Relaxed point defects in Ba2Ga2Se5 (Pbca)

Each is one defect in a periodic cell, named by the atoms that it adds and removes. Nearby atoms may have rearranged, and its site needn't be the most stable one. Unless it was free, the lattice is the bulk crystal's, which may come from another functional.

Se in place of one Ba atom (Ba15Ga16Se41, charge -1, atomic moments summing to 0.6 μB), loosely relaxed in r2SCAN+rVV10:
72
Lattice="-12.0082 0 0 0 0 -12.8931 0 -13.3424 0" pbc="T T T"
Se -2.805 -3.951 -12.598
Ba -6.017 -4.137 -12.525
Se -3.246 -10.687 -12.406
Ga -3.287 -13.114 -12.287
Ga -2.625 -6.296 -12.299
Se -0.779 -7.487 -11.356
Se -5.192 -0.918 -11.35
Se -9.015 -12.757 -11.195
Se -4.78 -6.993 -11.245
Se -8.955 -6.11 -11.243
Se -1.195 -0.327 -11.194
Ga -6.762 -12.708 -10.345
Ga -11.227 -5.979 -10.342
Se -6.028 -10.476 -10.154
Se -11.905 -3.747 -10.066
Ba -9.19 -9.368 -9.981
Ba -8.953 -2.532 -9.824
Ba -2.97 -9.162 -9.465
Ba -2.947 -2.572 -9.477
Se -0.113 -10.442 -9.181
Se -5.932 -3.797 -9.24
Ga -0.791 -12.647 -8.996
Ga -5.248 -6.031 -9.009
Se -3.063 -12.771 -8.07
Se -10.783 -6.988 -8.112
Se -2.977 -6.047 -8.092
Se -7.194 -0.314 -8.078
Se -6.839 -7.578 -8.039
Se -11.202 -0.846 -7.961
Ga -9.347 -13 -6.978
Ga -8.656 -6.364 -7.008
Ba -5.978 -10.79 -6.84
Ba -11.971 -4.096 -6.789
Se -9.173 -10.655 -6.72
Se -8.772 -4.009 -6.724
Se -3.196 -9.354 -6.14
Ba -11.988 -9.237 -6.124
Se -2.782 -2.701 -6.129
Ba -5.99 -2.555 -6.078
Ga -3.351 -7.01 -5.886
Ga -2.635 -0.35 -5.862
Se -0.771 -12.495 -4.89
Se -5.214 -5.817 -4.916
Se -4.781 -13.032 -4.773
Se -9.051 -7.283 -4.783
Se -1.217 -6.338 -4.796
Se -8.941 -0.615 -4.77
Ga -6.788 -7.347 -3.88
Ga -11.188 -0.645 -3.782
Se -6.07 -9.57 -3.65
Se -11.926 -2.876 -3.614
Ba -9.042 -10.81 -3.365
Ba -8.968 -4.112 -3.376
Ba -3.009 -10.807 -3.049
Ba -2.957 -4.103 -3.041
Se -0.048 -9.47 -2.851
Se -5.927 -2.893 -2.794
Ga -0.786 -7.258 -2.533
Ga -5.233 -0.662 -2.534
Se -7.238 -6.355 -1.66
Se -2.965 -0.581 -1.65
Se -10.808 -12.961 -1.591
Se -3.04 -7.249 -1.632
Se -6.787 -12.478 -1.493
Se -11.191 -5.784 -1.503
Se -1.034 -10.661 -0.486
Ga -9.377 -7.089 -0.547
Ga -8.694 -0.308 -0.542
Ba -6.085 -9.2 -0.386
Se -9.303 -9.42 -0.348
Se -8.799 -2.671 -0.278
Ba -12 -2.503 -0.332

Se in place of one Ba atom (Ba15Ga16Se41, charge -3, atomic moments summing to 0.6 μB), loosely relaxed in r2SCAN+rVV10:
72
Lattice="-12.0082 0 0 0 0 -12.8931 0 -13.3424 0" pbc="T T T"
Se -3.257 -10.64 -12.621
Ba -5.981 -4.179 -12.579
Ba -0.03 -10.779 -12.522
Se -2.787 -3.917 -12.549
Ga -3.326 -12.992 -12.359
Ga -2.704 -6.273 -12.308
Se -0.843 -7.494 -11.37
Se -5.181 -0.864 -11.415
Se -8.974 -12.723 -11.191
Se -4.816 -7.039 -11.246
Se -9.011 -5.989 -11.196
Se -1.211 -0.317 -11.231
Ga -6.72 -12.689 -10.306
Ga -11.268 -6.008 -10.264
Se -6.05 -10.459 -10.037
Se -11.944 -3.777 -10.008
Ba -8.949 -2.553 -9.86
Ba -9.038 -9.217 -9.837
Ba -3.039 -9.243 -9.465
Ba -2.962 -2.534 -9.498
Se -5.908 -3.808 -9.293
Se -0.101 -10.444 -9.24
Ga -0.772 -12.674 -8.982
Ga -5.222 -6.035 -9.028
Se -3.067 -12.765 -8.142
Se -10.842 -7.018 -8.058
Se -2.966 -6.076 -8.114
Se -7.062 -0.427 -8.141
Se -6.786 -7.55 -7.971
Se -11.191 -0.887 -7.99
Ga -9.21 -13.17 -7.03
Se -9.157 -10.824 -7.026
Ga -8.666 -6.345 -7.032
Se -8.759 -4.007 -6.832
Ba -6.058 -10.812 -6.661
Ba -11.943 -4.033 -6.685
Se -3.13 -9.375 -6.169
Se -2.793 -2.702 -6.201
Ba -5.979 -2.645 -6.068
Ga -3.323 -7.035 -5.888
Ga -2.687 -0.337 -5.884
Ba -11.772 -9.37 -5.833
Se -0.877 -12.46 -4.976
Se -8.735 -0.953 -4.962
Se -5.164 -5.824 -4.876
Se -4.824 -13.107 -4.783
Se -9.042 -7.214 -4.819
Se -1.217 -6.348 -4.773
Se -9.825 -11.166 -4.019
Ga -6.798 -7.374 -3.894
Ga -10.847 -0.117 -3.875
Se -11.82 -2.552 -3.659
Se -6.092 -9.567 -3.627
Ba -8.99 -4.045 -3.424
Ba -3.08 -10.804 -3.095
Ba -2.806 -3.974 -3.077
Se -5.852 -2.956 -2.779
Se -0.227 -9.458 -2.598
Ga -0.932 -7.27 -2.472
Ga -5.241 -0.694 -2.502
Se -6.857 -12.489 -1.676
Se -7.306 -6.368 -1.651
Se -2.933 -0.592 -1.672
Se -3.211 -7.081 -1.636
Se -11.258 -5.737 -1.538
Se -10.827 -13.101 -1.429
Ga -9.438 -6.983 -0.511
Ga -8.636 -0.285 -0.544
Ba -6.16 -9.324 -0.429
Ba -11.94 -2.581 -0.36
Se -8.724 -2.662 -0.266
Se -9.316 -9.297 -0.178

Se in place of one Ga atom (Ba16Ga15Se41, charge +1), relaxed in r2SCAN+rVV10:
72
Lattice="-12.0082 0 0 0 0 -12.8931 0 -13.3424 0" pbc="T T T"
Se -3.184 -10.655 -12.618
Se -2.788 -3.97 -12.598
Ba -11.996 -10.805 -12.521
Ba -5.994 -4.145 -12.538
Ga -3.328 -13 -12.381
Ga -2.644 -6.315 -12.333
Se -0.783 -7.527 -11.366
Se -5.188 -0.864 -11.425
Se -1.216 -0.321 -11.266
Se -9.022 -12.755 -11.214
Se -4.768 -6.988 -11.228
Se -8.948 -6.066 -11.236
Ga -6.717 -12.644 -10.41
Ga -11.217 -5.998 -10.343
Se -6.068 -10.416 -10.104
Se -11.922 -3.775 -10.084
Ba -9.029 -9.193 -9.855
Ba -8.962 -2.539 -9.794
Ba -3.002 -9.222 -9.508
Ba -2.958 -2.553 -9.506
Se -5.932 -3.778 -9.255
Se -0.031 -10.511 -9.196
Ga -0.879 -12.691 -9.026
Ga -5.212 -5.999 -9.009
Se -6.94 -0.314 -8.151
Se -3.133 -12.737 -8.126
Se -10.774 -6.995 -8.109
Se -2.95 -6.067 -8.095
Se -6.796 -7.516 -7.974
Se -11.475 -0.991 -7.935
Se -9.373 -12.931 -7.137
Ga -8.652 -6.312 -7.008
Ba -5.936 -10.759 -6.811
Ba -0.036 -4.183 -6.807
Se -8.828 -3.969 -6.691
Se -9.142 -10.529 -6.628
Se -3.186 -9.361 -6.158
Se -2.797 -2.698 -6.155
Ba -0.029 -9.182 -6.067
Ba -5.977 -2.631 -6.081
Ga -3.354 -7.016 -5.891
Ga -2.72 -0.352 -5.915
Se -0.855 -12.456 -4.972
Se -5.21 -5.83 -4.901
Se -9.026 -0.437 -4.907
Se -4.833 -13.048 -4.795
Se -9.038 -7.334 -4.82
Se -1.235 -6.359 -4.76
Ga -6.771 -7.372 -3.888
Ga -11.355 -0.629 -3.903
Se -11.896 -2.883 -3.669
Se -6.063 -9.59 -3.64
Ba -8.977 -4.215 -3.364
Ba -9.048 -10.681 -3.288
Ba -3.056 -10.8 -3.055
Ba -2.972 -4.103 -3.042
Se -0.094 -9.57 -2.787
Se -5.972 -2.902 -2.807
Ga -5.222 -0.693 -2.563
Ga -0.81 -7.351 -2.53
Se -10.749 -13.042 -1.698
Se -7.222 -6.389 -1.657
Se -2.944 -0.615 -1.694
Se -6.817 -12.504 -1.563
Se -3.071 -7.26 -1.643
Se -11.226 -5.828 -1.512
Ga -9.359 -7.02 -0.543
Ga -8.623 -0.383 -0.535
Ba -5.978 -9.222 -0.353
Ba -12 -2.57 -0.358
Se -8.804 -2.717 -0.254
Se -9.204 -9.363 -0.246

Ba in place of one Se atom (Ba17Ga16Se39, charge +2), loosely relaxed in r2SCAN+rVV10:
72
Lattice="-12.0082 0 0 0 0 -12.8931 0 -13.3424 0" pbc="T T T"
Ba -0.25 -10.482 -12.855
Se -3.326 -10.689 -12.654
Se -8.717 -2.424 -12.705
Se -2.764 -3.973 -12.59
Ga -3.314 -13.034 -12.488
Ba -5.96 -4.094 -12.526
Ga -2.678 -6.315 -12.338
Se -5.022 -0.937 -11.405
Se -0.843 -7.521 -11.312
Se -9.027 -6.042 -11.295
Se -1.187 -0.276 -11.266
Se -4.802 -6.993 -11.234
Ga -6.812 -12.705 -11.021
Ba -10.085 -12.908 -10.628
Se -6.264 -10.528 -10.255
Ga -11.29 -5.998 -10.314
Se -11.964 -3.781 -10.025
Ba -9.01 -8.921 -9.791
Ba -3.124 -9.286 -9.567
Ba -8.888 -3.218 -9.521
Ba -2.897 -2.58 -9.468
Se -0.044 -10.499 -9.436
Se -5.812 -3.802 -9.203
Ga -0.97 -12.647 -8.981
Ga -5.134 -6.031 -8.981
Se -7.571 -0.38 -8.541
Se -2.888 -6.13 -8.1
Se -3.124 -12.734 -8.043
Se -10.764 -6.863 -8.043
Se -11.335 -0.862 -7.991
Se -6.744 -7.529 -7.916
Ga -9.419 -13.029 -6.994
Ba -6.075 -10.883 -6.94
Ga -8.596 -6.361 -6.866
Se -9.276 -10.67 -6.815
Ba -11.989 -4.077 -6.667
Se -8.744 -4.025 -6.442
Se -3.283 -9.391 -6.233
Ba -0.075 -9.198 -6.216
Se -2.787 -2.698 -6.119
Ba -6.009 -2.442 -6.139
Ga -3.409 -7.042 -5.904
Ga -2.584 -0.366 -5.834
Se -4.745 -13.02 -4.858
Se -0.726 -12.476 -4.879
Se -5.21 -5.776 -4.914
Se -1.262 -6.358 -4.808
Se -8.935 -0.547 -4.779
Se -9.088 -7.296 -4.71
Ga -6.783 -7.313 -3.908
Se -6.096 -9.538 -3.737
Ga -11.151 -0.592 -3.72
Se -11.878 -2.816 -3.524
Ba -9.043 -10.736 -3.43
Ba -3.099 -10.742 -3.153
Ba -8.941 -4.076 -3.204
Se -0.086 -9.524 -2.99
Ba -2.955 -4.118 -3.033
Se -5.924 -2.863 -2.785
Ga -0.795 -7.314 -2.611
Ga -5.073 -0.69 -2.631
Se -2.795 -0.598 -1.772
Se -6.579 -12.393 -1.725
Se -3.035 -7.297 -1.644
Se -7.236 -6.376 -1.625
Se -11.215 -5.865 -1.494
Se -10.477 -12.954 -1.37
Ga -9.36 -7.098 -0.576
Ba -6.009 -9.183 -0.44
Ba -11.935 -2.618 -0.302
Ga -8.117 -0.168 -0.297
Se -9.225 -9.453 -0.198

Ba in place of one Se atom (Ba17Ga16Se39, charge +4), relaxed in r2SCAN+rVV10:
72
Lattice="-12.0082 0 0 0 0 -12.8931 0 -13.3424 0" pbc="T T T"
Se -3.254 -10.69 -12.668
Ba -0.124 -10.712 -12.693
Se -2.854 -3.948 -12.646
Se -8.741 -2.258 -12.569
Ga -3.266 -13.025 -12.475
Ba -6.07 -4.138 -12.433
Ga -2.707 -6.294 -12.333
Ba -8.199 -12.599 -11.446
Se -0.868 -7.541 -11.374
Se -5.094 -0.824 -11.389
Se -1.152 -0.35 -11.402
Se -4.814 -6.934 -11.157
Se -9.035 -6.068 -11.21
Ga -11.336 -6.047 -10.308
Se -0.011 -3.828 -10.074
Se -6.036 -10.553 -10.004
Ba -9.017 -8.953 -9.684
Ga -5.283 -12.759 -9.472
Ba -3.04 -9.141 -9.478
Ba -9.003 -3.067 -9.515
Ba -2.934 -2.616 -9.547
Se -0.033 -10.448 -9.392
Ga -0.754 -12.646 -9.252
Se -5.905 -3.732 -9.18
Ga -5.183 -5.942 -8.925
Se -7.303 -0.353 -8.37
Se -11.142 -0.795 -8.259
Se -3.133 -12.607 -8.157
Se -10.866 -6.928 -8.036
Se -2.939 -6.023 -8.024
Se -6.779 -7.444 -7.882
Ga -9.443 -12.882 -7.092
Ga -8.707 -6.365 -6.907
Se -9.297 -10.575 -6.77
Ba -0.145 -4.107 -6.755
Ba -6.132 -10.557 -6.678
Se -8.915 -4.045 -6.517
Se -2.97 -2.684 -6.175
Se -3.29 -9.275 -6.14
Ba -0.099 -9.191 -6.113
Ba -6.19 -2.493 -6.092
Ga -2.776 -0.387 -5.859
Ga -3.405 -6.93 -5.813
Se -0.867 -12.516 -5.079
Se -9.057 -0.58 -4.968
Se -4.905 -12.968 -4.886
Se -5.307 -5.716 -4.854
Se -9.073 -7.421 -4.758
Se -1.266 -6.322 -4.703
Ga -11.309 -0.716 -4.03
Ga -6.801 -7.321 -3.841
Se -6.094 -9.53 -3.553
Se -0.02 -2.916 -3.639
Ba -9.077 -10.746 -3.412
Ba -9.199 -4.43 -3.388
Ba -3.068 -10.746 -3.132
Ba -3.079 -4.091 -3.033
Se -0.087 -9.591 -2.851
Se -6.561 -2.497 -2.666
Ga -5.189 -0.481 -2.64
Ga -0.865 -7.389 -2.53
Se -10.523 -13.27 -1.78
Se -2.975 -0.673 -1.791
Se -3.119 -7.271 -1.634
Se -7.302 -6.373 -1.582
Ga -8.264 -0.959 -1.624
Se -6.771 -12.379 -1.512
Se -11.256 -5.982 -1.401
Ga -9.366 -7.152 -0.46
Ba -5.915 -9.091 -0.339
Ba -11.916 -2.732 -0.331
Se -9.133 -9.55 -0.095

Ba in place of one Se atom (Ba17Ga16Se39, charge -2), loosely relaxed in r2SCAN+rVV10:
72
Lattice="-12.0082 0 0 0 0 -12.8931 0 -13.3424 0" pbc="T T T"
Se -3.169 -10.714 -12.768
Ba -0.035 -10.629 -12.761
Se -8.814 -2.29 -12.79
Se -2.813 -3.89 -12.682
Ga -3.023 -13.086 -12.479
Ba -6.036 -3.96 -12.524
Ga -2.678 -6.222 -12.43
Se -0.881 -7.467 -11.462
Se -4.857 -0.937 -11.541
Se -9.037 -5.966 -11.392
Se -4.797 -6.959 -11.305
Se -1.014 -0.147 -11.133
Ga -6.83 -12.853 -11.026
Ga -11.307 -6.014 -10.39
Se -6.198 -10.554 -10.262
Se -11.987 -3.808 -10.088
Ba -9.911 -12.579 -9.866
Ba -8.856 -8.809 -9.943
Ba -3.043 -9.37 -9.678
Se -11.826 -9.978 -9.621
Ba -8.887 -3.089 -9.576
Ba -2.852 -2.402 -9.527
Se -5.768 -3.8 -9.201
Ga -5.091 -6.031 -9.045
Ga -0.842 -12.406 -8.349
Se -3.49 -12.774 -8.152
Se -2.848 -6.19 -8.161
Se -7.314 -0.516 -8.194
Se -10.665 -6.852 -8.107
Se -6.68 -7.532 -7.934
Se -10.994 -1.325 -7.802
Ba -6.076 -10.945 -6.999
Ga -8.53 -6.37 -6.877
Se -9.307 -11.031 -6.772
Ba -11.999 -4.157 -6.739
Ga -9.209 -0.136 -6.728
Se -8.712 -4.071 -6.43
Se -3.219 -9.451 -6.295
Ba -11.961 -9.276 -6.339
Se -2.82 -2.686 -6.19
Ba -5.984 -2.512 -6.072
Ga -3.362 -7.106 -5.967
Ga -2.889 -0.314 -5.986
Se -0.877 -12.546 -5.191
Se -5.17 -5.84 -4.958
Se -1.243 -6.422 -4.871
Se -9.045 -7.402 -4.763
Se -4.931 -13.017 -4.739
Se -8.965 -0.742 -4.454
Ga -6.755 -7.361 -3.924
Ga -11.42 -0.661 -3.863
Se -6.05 -9.582 -3.744
Se -11.983 -2.943 -3.62
Ba -9 -10.917 -3.392
Ba -2.999 -10.828 -3.206
Ba -8.977 -3.945 -3.153
Ba -2.971 -4.101 -3.096
Se -0.033 -9.549 -2.998
Ga -0.776 -7.353 -2.661
Se -5.922 -2.852 -2.744
Ga -5.211 -0.611 -2.43
Se -2.82 -0.598 -1.879
Se -11.014 -12.974 -1.761
Se -3.035 -7.255 -1.731
Se -7.168 -6.323 -1.694
Se -11.224 -5.838 -1.573
Se -6.738 -12.395 -1.407
Ga -9.321 -7.033 -0.697
Ba -5.914 -9.248 -0.462
Se -9.14 -9.359 -0.33
Ba -11.973 -2.42 -0.314
Ga -8.794 -13.109 -0.02

Ba in place of one Se atom (Ba17Ga16Se39, charge -4), relaxed in r2SCAN+rVV10:
72
Lattice="-12.0082 0 0 0 0 -12.8931 0 -13.3424 0" pbc="T T T"
Se -3.199 -10.721 -12.764
Ba -0.031 -10.45 -12.755
Se -8.936 -10.204 -12.683
Ba -6.03 -4.117 -12.591
Se -2.857 -3.864 -12.644
Ga -3.02 -13.091 -12.477
Ga -2.683 -6.202 -12.467
Se -4.854 -0.943 -11.545
Se -0.921 -7.433 -11.44
Se -9.061 -6.086 -11.44
Se -4.789 -6.985 -11.3
Se -0.998 -0.107 -11.162
Ga -6.794 -12.743 -11.138
Ga -11.231 -6.018 -10.433
Se -6.036 -10.531 -10.135
Se -11.963 -3.809 -10.121
Ba -9.862 -12.405 -9.991
Ba -8.796 -8.811 -9.847
Ba -8.87 -3.063 -9.703
Se -11.84 -9.916 -9.578
Ba -3.012 -9.339 -9.647
Ba -2.836 -2.387 -9.534
Se -5.776 -3.788 -9.241
Ga -5.091 -6.019 -9.068
Ga -0.808 -12.363 -8.336
Se -2.852 -6.142 -8.181
Se -7.33 -0.473 -8.213
Se -3.481 -12.77 -8.141
Se -10.677 -6.814 -8.072
Se -6.636 -7.476 -7.855
Se -10.951 -1.244 -7.887
Ba -6.046 -10.944 -6.937
Ga -8.541 -6.327 -6.864
Ba -11.97 -4.087 -6.781
Ga -9.196 -0.058 -6.756
Se -9.283 -10.952 -6.733
Se -8.71 -4.018 -6.485
Se -3.207 -9.414 -6.286
Ba -11.946 -9.217 -6.302
Se -2.806 -2.672 -6.187
Ba -5.985 -2.497 -6.084
Ga -3.366 -7.061 -5.993
Ga -2.863 -0.297 -5.988
Se -0.883 -12.452 -5.195
Se -1.261 -6.378 -4.934
Se -5.132 -5.805 -4.938
Se -4.894 -13.031 -4.717
Se -9 -7.372 -4.746
Se -8.902 -0.658 -4.479
Ga -11.349 -0.552 -3.921
Ga -6.69 -7.327 -3.832
Se -6.041 -9.591 -3.724
Se -11.915 -2.808 -3.731
Ba -9.006 -10.839 -3.228
Ba -2.997 -10.795 -3.184
Ba -9.004 -4.125 -3.148
Ba -2.847 -4.089 -3.07
Se -0.052 -9.398 -2.967
Se -5.873 -2.925 -2.797
Ga -0.884 -7.193 -2.649
Ga -5.217 -0.678 -2.42
Se -2.819 -0.595 -1.883
Se -11.047 -12.926 -1.769
Se -3.153 -7.258 -1.737
Se -7.156 -6.458 -1.645
Se -11.649 -5.501 -1.602
Se -6.754 -12.518 -1.37
Ga -9.717 -7.458 -0.864
Ba -5.998 -9.293 -0.386
Ba 0 -2.402 -0.375
Se -8.814 -2.678 -0.148
Ga -8.88 -0.122 -0.011

Ba in place of one Se atom (Ba17Ga16Se39, charge +1, atomic moments summing to 0.6 μB), loosely relaxed in r2SCAN+rVV10:
72
Lattice="-12.0082 0 0 0 0 -12.8931 0 -13.3424 0" pbc="T T T"
Ba -0.182 -10.573 -12.818
Se -3.272 -10.697 -12.669
Se -8.725 -2.323 -12.676
Se -2.757 -3.965 -12.617
Ga -3.22 -13.052 -12.508
Ba -5.982 -4.034 -12.538
Ga -2.67 -6.304 -12.344
Se -4.933 -0.941 -11.443
Se -0.838 -7.545 -11.346
Se -9.021 -6.049 -11.294
Se -1.079 -0.264 -11.27
Se -4.802 -6.971 -11.247
Ga -6.748 -12.729 -10.959
Ba -9.903 -12.818 -10.454
Ga -11.294 -6.023 -10.333
Se -6.195 -10.504 -10.204
Se -11.972 -3.81 -10.049
Ba -8.967 -8.924 -9.783
Ba -3.115 -9.284 -9.578
Ba -8.901 -3.186 -9.544
Ba -2.888 -2.566 -9.509
Se -0.038 -10.482 -9.4
Se -5.811 -3.795 -9.205
Ga -0.926 -12.656 -8.979
Ga -5.132 -6.025 -8.989
Se -7.518 -0.423 -8.376
Se -3.133 -12.736 -8.135
Se -10.778 -6.891 -8.055
Se -2.886 -6.134 -8.103
Se -11.326 -0.898 -7.965
Se -6.751 -7.507 -7.906
Ga -9.392 -13.111 -6.902
Ba -6.082 -10.879 -6.936
Ga -8.623 -6.355 -6.869
Se -9.286 -10.732 -6.798
Ba -0.022 -4.092 -6.692
Se -8.786 -4.023 -6.451
Se -3.276 -9.391 -6.24
Ba -0.059 -9.218 -6.19
Se -2.827 -2.688 -6.168
Ba -6.037 -2.45 -6.122
Ga -3.407 -7.044 -5.905
Ga -2.659 -0.347 -5.905
Se -0.802 -12.468 -4.991
Se -4.786 -13.017 -4.863
Se -5.214 -5.775 -4.92
Se -1.262 -6.372 -4.812
Se -9.094 -7.296 -4.713
Se -8.998 -0.615 -4.7
Ga -6.79 -7.31 -3.906
Se -6.099 -9.531 -3.732
Ga -11.293 -0.59 -3.734
Se -11.941 -2.862 -3.576
Ba -9.03 -10.807 -3.406
Ba -3.096 -10.768 -3.161
Ba -8.969 -4.032 -3.2
Ba -2.968 -4.103 -3.054
Se -0.081 -9.536 -2.953
Se -5.932 -2.851 -2.784
Ga -0.798 -7.323 -2.605
Ga -5.087 -0.669 -2.609
Se -2.772 -0.604 -1.821
Se -6.561 -12.377 -1.675
Se -3.042 -7.28 -1.651
Se -7.231 -6.359 -1.629
Se -10.648 -12.993 -1.529
Se -11.211 -5.867 -1.5
Ga -9.351 -7.102 -0.585
Ba -5.983 -9.202 -0.43
Ba -11.901 -2.59 -0.329
Ga -8.269 -13.312 -0.242
Se -9.196 -9.455 -0.19

Ba in place of one Se atom (Ba17Ga16Se39, charge +3, atomic moments summing to 0.6 μB), loosely relaxed in r2SCAN+rVV10:
72
Lattice="-12.0082 0 0 0 0 -12.8931 0 -13.3424 0" pbc="T T T"
Ba -0.15 -10.673 -12.666
Se -8.745 -2.323 -12.719
Se -3.276 -10.661 -12.626
Se -2.831 -3.951 -12.626
Ga -3.25 -13.001 -12.457
Ba -6.048 -4.126 -12.486
Ga -2.705 -6.294 -12.333
Ba -8.181 -12.682 -11.619
Se -0.866 -7.539 -11.372
Se -5.082 -0.829 -11.392
Se -1.156 -0.331 -11.344
Se -4.82 -6.945 -11.174
Se -9.025 -6.104 -11.193
Ga -11.324 -6.052 -10.306
Se -0.001 -3.834 -10.069
Se -6.081 -10.576 -10.016
Ba -9.035 -9.007 -9.665
Ba -8.996 -3.053 -9.586
Ga -5.322 -12.773 -9.473
Ba -3.06 -9.151 -9.477
Ba -2.928 -2.63 -9.543
Se -0.053 -10.447 -9.341
Ga -0.747 -12.656 -9.191
Se -5.905 -3.743 -9.2
Ga -5.196 -5.956 -8.942
Se -7.336 -0.371 -8.37
Se -3.166 -12.598 -8.159
Se -11.152 -0.818 -8.188
Se -10.862 -6.931 -8.032
Se -2.95 -6.041 -8.038
Se -6.794 -7.461 -7.893
Ga -9.428 -12.922 -7.01
Ga -8.705 -6.353 -6.903
Se -9.293 -10.602 -6.713
Ba -6.121 -10.592 -6.667
Ba -0.098 -4.09 -6.737
Se -8.883 -4.025 -6.546
Se -2.921 -2.673 -6.2
Se -3.274 -9.309 -6.146
Ba -0.089 -9.177 -6.087
Ba -6.134 -2.51 -6.078
Ga -2.79 -0.368 -5.869
Ga -3.411 -6.966 -5.828
Se -0.885 -12.485 -5.09
Se -5.289 -5.756 -4.88
Se -4.89 -12.986 -4.848
Se -9.062 -0.613 -4.829
Se -9.101 -7.343 -4.734
Se -1.276 -6.316 -4.734
Ga -6.821 -7.315 -3.857
Ga -11.372 -0.635 -3.894
Se -6.117 -9.526 -3.566
Se -0.008 -2.881 -3.617
Ba -9.104 -10.735 -3.366
Ba -9.09 -4.233 -3.339
Ba -3.081 -10.749 -3.111
Ba -3.074 -4.078 -3.034
Se -0.108 -9.543 -2.829
Se -6.122 -2.768 -2.72
Ga -5.154 -0.608 -2.606
Ga -0.857 -7.333 -2.539
Ga -8.467 -1.003 -1.926
Se -2.903 -0.602 -1.764
Se -10.763 -13.064 -1.677
Se -6.805 -12.489 -1.608
Se -3.116 -7.254 -1.636
Se -7.306 -6.374 -1.593
Se -11.231 -5.919 -1.439
Ga -9.376 -7.12 -0.474
Ba -5.946 -9.106 -0.357
Ba -11.936 -2.658 -0.341
Se -9.155 -9.526 -0.09

Ba in place of one Se atom (Ba17Ga16Se39, charge -1, atomic moments summing to 0.6 μB), loosely relaxed in r2SCAN+rVV10:
72
Lattice="-12.0082 0 0 0 0 -12.8931 0 -13.3424 0" pbc="T T T"
Se -3.254 -10.693 -12.76
Ba -0.138 -10.554 -12.79
Se -8.784 -2.438 -12.832
Se -2.813 -3.884 -12.673
Ga -3.094 -13.052 -12.461
Ba -5.999 -4.035 -12.531
Ga -2.693 -6.221 -12.425
Se -4.938 -0.932 -11.517
Se -0.901 -7.451 -11.449
Se -9.051 -5.982 -11.39
Se -4.804 -6.985 -11.296
Se -1.074 -0.123 -11.153
Ga -6.832 -12.817 -11
Ga -11.319 -6.007 -10.384
Se -6.243 -10.579 -10.284
Se -11.997 -3.799 -10.079
Ba -10.037 -12.573 -9.971
Ba -8.889 -8.808 -9.915
Se -11.848 -9.963 -9.659
Ba -3.041 -9.366 -9.663
Ba -8.9 -3.126 -9.571
Ba -2.854 -2.396 -9.507
Se -5.77 -3.804 -9.215
Ga -5.088 -6.034 -9.04
Se -7.353 -0.503 -8.314
Ga -0.82 -12.328 -8.17
Se -2.848 -6.184 -8.151
Se -3.437 -12.785 -8.097
Se -10.684 -6.83 -8.099
Se -6.682 -7.535 -7.933
Se -11.041 -1.286 -7.845
Ba -6.073 -10.956 -6.999
Se -9.317 -10.995 -6.86
Ga -8.536 -6.364 -6.888
Ga -9.247 -0.086 -6.801
Ba -11.984 -4.131 -6.71
Ba -11.986 -9.253 -6.356
Se -8.7 -4.057 -6.445
Se -3.233 -9.449 -6.292
Se -2.805 -2.703 -6.162
Ba -5.975 -2.488 -6.113
Ga -3.369 -7.101 -5.961
Ga -2.833 -0.34 -5.932
Se -0.83 -12.551 -5.082
Se -1.242 -6.413 -4.866
Se -5.173 -5.832 -4.949
Se -9.056 -7.385 -4.771
Se -4.897 -13.025 -4.746
Se -8.911 -0.697 -4.528
Ga -6.763 -7.353 -3.933
Se -6.066 -9.58 -3.759
Ga -11.3 -0.63 -3.762
Se -11.944 -2.892 -3.557
Ba -9.016 -10.854 -3.45
Ba -3.037 -10.8 -3.209
Ba -8.957 -3.983 -3.181
Ba -2.951 -4.103 -3.091
Se -0.057 -9.56 -3.024
Se -5.905 -2.871 -2.763
Ga -0.785 -7.356 -2.662
Ga -5.171 -0.647 -2.478
Se -2.809 -0.585 -1.833
Se -3.043 -7.257 -1.726
Se -7.196 -6.352 -1.686
Se -10.746 -12.955 -1.579
Se -11.226 -5.856 -1.573
Se -6.717 -12.416 -1.504
Ga -9.346 -7.063 -0.679
Ba -5.96 -9.227 -0.478
Se -9.168 -9.4 -0.311
Ba -11.989 -2.421 -0.282
Ga -8.539 -0.027 -0.105
